Relaxed structures: Fd-3m Si(110) on P-4m2 AlInP2(100) [zincblende (110)]

1 cell of Si(110) on 1 of AlInP2(100), with [1-10] along [010]; the film is strained by +4.7% and +4.2% in the plane and −2.0% along its normal. The learned potential PET-MAD placed the film on the substrate, for up to three pairs of terminations. DFT then relaxed up to 6 Å on each side of the interface, with the rest of the substrate held and the rest of the film rigid, and the same atoms of each slab alone.

The interface (Al5H2In5P10Si24), relaxed in r2SCAN+rVV10:
46
Lattice="3.9996 0 0 0 5.688 0 0 0 56" pbc="T T F"
P 1.995 3.938 7.031
In 3.994 5.266 7.614
Al 2.001 2.82 9.12
P 0 1.528 9.169
P 2.001 4.105 11.162
In 0.002 5.67 11.21
P 0 1.55 13.178
Al 2 2.844 13.178
In 0 0 15.178
P 2 4.138 15.178
P 0 1.55 17.177
Al 2 2.844 17.177
In 0 0 19.177
P 2 4.138 19.177
P 3.999 1.537 21.197
Al 1.999 2.836 21.16
P 1.998 4.139 23.138
In 3.998 0.005 23.223
Al 1.996 2.943 25.187
P 3.995 1.562 25.257
Si 3.993 0.235 27.125
Si 1.994 4.559 27.062
Si 3.991 1.74 28.966
Si 1.991 3.127 28.966
Si 3.989 0.273 30.85
Si 1.989 4.569 30.857
Si 3.989 1.727 32.743
Si 1.991 3.114 32.744
Si 3.991 0.27 34.625
Si 1.989 4.571 34.625
Si 3.989 1.727 36.506
Si 1.991 3.114 36.507
Si 3.991 0.27 38.388
Si 1.989 4.571 38.388
Si 3.989 1.727 40.269
Si 1.991 3.114 40.27
Si 3.991 0.27 42.151
Si 1.989 4.571 42.151
Si 3.993 1.731 44.027
Si 1.995 3.116 44.03
Si 3.999 0.264 45.903
Si 1.998 4.588 45.901
Si 0.002 1.77 47.721
Si 2.004 3.085 47.72
H 0.005 1.001 49.004
H 2.004 3.851 49.005

The strained slab of Fd-3m Si(110) alone (H2Si24), relaxed in r2SCAN+rVV10:
26
Lattice="3.9996 0 0 0 5.688 0 0 0 35.84" pbc="T T F"
Si 1.981 4.584 6.944
Si 3.981 5.654 7.554
Si 3.981 1.855 8.847
Si 1.981 3.159 8.824
Si 3.981 0.264 10.689
Si 1.981 4.575 10.711
Si 3.981 1.728 12.591
Si 1.983 3.115 12.592
Si 3.982 0.271 14.474
Si 1.981 4.572 14.473
Si 3.981 1.728 16.355
Si 1.983 3.115 16.355
Si 3.982 0.271 18.237
Si 1.981 4.572 18.236
Si 3.981 1.728 20.118
Si 1.983 3.115 20.118
Si 3.982 0.271 22
Si 1.981 4.572 21.999
Si 3.985 1.732 23.876
Si 1.987 3.117 23.878
Si 1.99 4.589 25.749
Si 3.991 0.264 25.751
Si 3.994 1.77 27.569
Si 1.995 3.086 27.568
H 3.996 1.002 28.853
H 1.996 3.852 28.854

The interface (Al5H2In5P10Si24), relaxed in r2SCAN+rVV10:
46
Lattice="3.9996 0 0 0 5.688 0 0 0 56" pbc="T T F"
P 3.997 1.447 6.944
Al 1.998 2.474 7.619
In 0.002 0.021 9.069
P 2 4.163 9.237
P 0.001 1.526 11.156
Al 2.001 2.829 11.214
In 0 0 13.185
P 2 4.138 13.185
P 0 1.55 15.185
Al 2 2.844 15.185
In 0 0 17.185
P 2 4.138 17.185
P 0 1.55 19.185
Al 2 2.844 19.185
P 2 4.142 21.187
In 0 5.686 21.18
P 0 1.542 23.176
Al 2 2.834 23.179
P 1.998 4.188 25.165
In 3.998 0.095 25.261
Si 3.996 1.729 27.242
Si 1.996 3.067 27.165
Si 1.994 4.582 29.02
Si 3.994 0.27 29.09
Si 1.994 3.113 30.92
Si 3.994 1.721 30.959
Si 3.996 0.262 32.831
Si 1.994 4.563 32.83
Si 3.994 1.719 34.712
Si 1.996 3.106 34.712
Si 3.996 0.262 36.594
Si 1.994 4.563 36.593
Si 3.994 1.719 38.475
Si 1.996 3.106 38.475
Si 3.996 0.262 40.357
Si 1.994 4.563 40.356
Si 3.994 1.719 42.238
Si 1.996 3.106 42.238
Si 0 0.264 44.117
Si 1.999 4.567 44.114
Si 0.004 1.736 45.988
Si 2.004 3.099 45.99
Si 0.009 0.233 47.807
Si 2.007 4.605 47.808
H 0.009 0.999 49.093
H 2.01 3.837 49.091
